Relaxed structures: Fm-3m CaF2(111) on C2/m Gd3BiO3(001)

4 cells of CaF2(111) on 2 of Gd3BiO3(001), with [10-1] along [010]; the film is strained by +2.5% and −0.7% in the plane and −0.8% along its normal. The learned potential PET-MAD placed the film on the substrate, for up to three pairs of terminations. DFT then relaxed up to 6 Å on each side of the interface, with the rest of the substrate held and the rest of the film rigid, and the same atoms of each slab alone.

The interface (12 Bi, 24 Ca, 48 F, 36 Gd and 36 O atoms), relaxed in r2SCAN+rVV10:
156
Lattice="3.9347 0 0 0 13.1956 0 0 0 61.44" pbc="T T F"
Gd 0.001 1.031 6.581
O 1.968 1.95 6.558
Gd 1.968 7.629 6.581
O 0.001 8.548 6.558
Bi 0.001 5.165 7.318
Bi 1.968 11.762 7.318
Gd 1.968 2.949 8.53
Gd 0 9.547 8.53
O 0.001 1.729 8.745
O 1.968 8.327 8.745
Gd 1.964 6.307 9.8
Gd 3.931 12.905 9.8
O 1.967 4.032 10.569
O 3.934 10.63 10.569
O 3.934 6.43 10.903
O 1.967 13.028 10.903
Gd 0 4.159 11.731
Gd 1.967 10.757 11.731
O 0 2.176 12.744
O 1.967 8.774 12.744
Gd 1.967 1.044 12.841
Gd 0 7.641 12.841
Bi 1.967 5.292 14.034
Bi 0 11.889 14.034
O 1.967 1.715 14.958
O 0 8.313 14.958
Gd 0 2.79 15.281
Gd 1.967 9.388 15.281
Gd 1.967 0.069 16.522
Gd 0 6.667 16.522
O 0 1.144 16.845
O 1.967 7.742 16.845
Bi 1.967 4.165 17.769
Bi 0 10.763 17.769
Gd 0 1.815 18.962
Gd 1.967 8.413 18.962
O 1.967 0.683 19.059
O 0 7.281 19.059
Gd 0 5.298 20.072
Gd 1.967 11.896 20.072
O 0 3.002 20.954
O 1.967 9.6 20.954
O 1.967 5.502 21.205
O 0 12.1 21.205
Gd 1.967 3.206 22.086
Gd 0 9.804 22.086
O 1.967 1.223 23.099
O 0 7.821 23.099
Gd 0 0.091 23.197
Gd 1.967 6.689 23.197
Bi 0 4.339 24.39
Bi 1.967 10.937 24.39
O 0 0.762 25.314
O 1.967 7.36 25.314
Gd 1.967 1.837 25.637
Gd 0 8.435 25.637
Gd 1.967 5.714 26.878
Gd 0 12.312 26.878
O 1.967 0.191 27.201
O 0 6.789 27.201
Bi 0 3.212 28.125
Bi 1.967 9.81 28.125
Gd 1.967 0.862 29.317
Gd 0 7.46 29.317
O 1.967 6.328 29.415
O 0 12.926 29.415
Gd 1.967 4.345 30.428
Gd 0 10.943 30.428
O 1.968 2.068 31.267
O 3.934 8.666 31.267
O 3.924 4.513 31.611
O 1.978 11.111 31.611
Gd 0.007 2.216 32.386
Gd 1.96 8.814 32.386
O 0.061 0.209 33.453
O 1.906 6.807 33.454
Gd 3.868 5.601 33.698
Gd 2.033 12.198 33.698
Bi 1.943 3.343 34.755
Bi 0.024 9.94 34.756
Gd 0.109 0.969 35.664
Gd 1.858 7.565 35.665
O 3.807 6.549 35.761
O 2.094 13.147 35.761
F 3.297 1.892 37.62
F 2.603 8.488 37.622
F 1.386 5.503 37.809
F 0.583 12.101 37.808
Ca 1.283 3.251 38.388
Ca 3.339 6.35 38.4
Ca 0.685 9.85 38.388
Ca 2.565 12.948 38.401
F 3.242 4.173 39.139
F 2.66 10.772 39.14
F 1.143 1.179 39.266
F 0.823 7.779 39.267
F 2.92 6.477 40.674
F 2.981 13.076 40.675
F 1.121 3.322 40.775
F 0.848 9.921 40.775
Ca 1.011 1.065 41.509
Ca 3.035 4.342 41.523
Ca 0.957 7.662 41.508
Ca 2.867 10.94 41.524
F 3.002 2.123 42.27
F 0.999 5.482 42.302
F 2.901 8.721 42.27
F 0.97 12.08 42.302
F 0.984 1.096 43.847
F 2.951 4.395 43.847
F 0.984 7.694 43.847
F 2.951 10.993 43.847
Ca 2.951 2.185 44.617
Ca 0.984 5.484 44.617
Ca 2.951 8.783 44.617
Ca 0.984 12.082 44.617
F 0.984 3.274 45.387
F 2.951 6.573 45.387
F 0.984 9.871 45.387
F 2.951 13.17 45.387
F 2.951 2.196 46.956
F 0.984 5.495 46.956
F 2.951 8.794 46.956
F 0.984 12.093 46.956
Ca 0.984 3.285 47.726
Ca 2.951 6.584 47.726
Ca 0.984 9.883 47.726
Ca 2.951 13.182 47.726
F 0.984 1.074 48.496
F 2.951 4.373 48.496
F 0.984 7.672 48.496
F 2.951 10.971 48.496
F 2.952 0.016 50.067
F 0.984 3.315 50.067
F 2.952 6.614 50.067
F 0.984 9.912 50.067
Ca 0.98 1.109 50.842
Ca 2.947 4.408 50.842
Ca 0.98 7.707 50.842
Ca 2.947 11.006 50.842
F 2.951 2.202 51.611
F 0.984 5.501 51.611
F 2.951 8.8 51.611
F 0.984 12.099 51.611
F 0.99 1.144 53.157
F 2.958 4.443 53.157
F 0.99 7.742 53.157
F 2.958 11.041 53.157
Ca 2.955 2.233 53.934
Ca 0.988 5.532 53.934
Ca 2.955 8.831 53.934
Ca 0.988 12.13 53.934
F 2.958 0.041 54.729
F 0.99 3.34 54.729
F 2.958 6.639 54.729
F 0.99 9.938 54.729

The strained slab of Fm-3m CaF2(111) alone (24 Ca and 48 F atoms), relaxed in r2SCAN+rVV10:
72
Lattice="3.9347 0 0 0 13.1956 0 0 0 30.24" pbc="T T F"
F 2.956 2.369 6.587
F 0.988 5.668 6.587
F 2.955 8.967 6.587
F 0.987 12.266 6.587
Ca 2.955 0.175 7.366
Ca 0.986 3.474 7.366
Ca 2.954 6.773 7.366
Ca 0.986 10.072 7.366
F 0.988 1.267 8.141
F 2.954 4.566 8.141
F 0.987 7.865 8.141
F 2.954 11.164 8.141
F 2.954 0.205 9.684
F 0.987 3.504 9.684
F 2.954 6.802 9.684
F 0.987 10.101 9.684
Ca 0.987 1.299 10.459
Ca 2.954 4.598 10.459
Ca 0.986 7.897 10.459
Ca 2.953 11.196 10.459
F 2.954 2.393 11.228
F 0.986 5.692 11.228
F 2.954 8.991 11.228
F 0.987 12.29 11.228
F 0.986 1.333 12.794
F 2.953 4.631 12.794
F 0.986 7.93 12.794
F 2.953 11.229 12.794
Ca 2.953 2.421 13.564
Ca 0.985 5.72 13.564
Ca 2.953 9.019 13.564
Ca 0.985 12.318 13.564
F 2.953 0.211 14.334
F 0.986 3.51 14.334
F 2.953 6.809 14.334
F 0.986 10.108 14.334
F 2.953 2.432 15.904
F 0.986 5.731 15.904
F 2.953 9.03 15.904
F 0.986 12.329 15.904
Ca 2.953 0.222 16.674
Ca 0.985 3.521 16.674
Ca 2.953 6.82 16.674
Ca 0.985 10.119 16.674
F 0.986 1.31 17.444
F 2.953 4.609 17.444
F 0.986 7.908 17.444
F 2.953 11.207 17.444
F 2.954 0.252 19.015
F 0.986 3.551 19.015
F 2.954 6.85 19.015
F 0.986 10.149 19.015
Ca 0.981 1.345 19.789
Ca 2.949 4.644 19.789
Ca 0.981 7.943 19.789
Ca 2.949 11.242 19.789
F 2.953 2.438 20.559
F 0.986 5.737 20.559
F 2.953 9.036 20.559
F 0.986 12.335 20.559
F 0.992 1.38 22.105
F 2.96 4.679 22.105
F 0.992 7.978 22.105
F 2.96 11.277 22.105
Ca 2.957 2.469 22.881
Ca 0.99 5.768 22.881
Ca 2.957 9.067 22.881
Ca 0.99 12.366 22.881
F 2.96 0.277 23.677
F 0.992 3.576 23.677
F 2.96 6.875 23.677
F 0.992 10.174 23.677
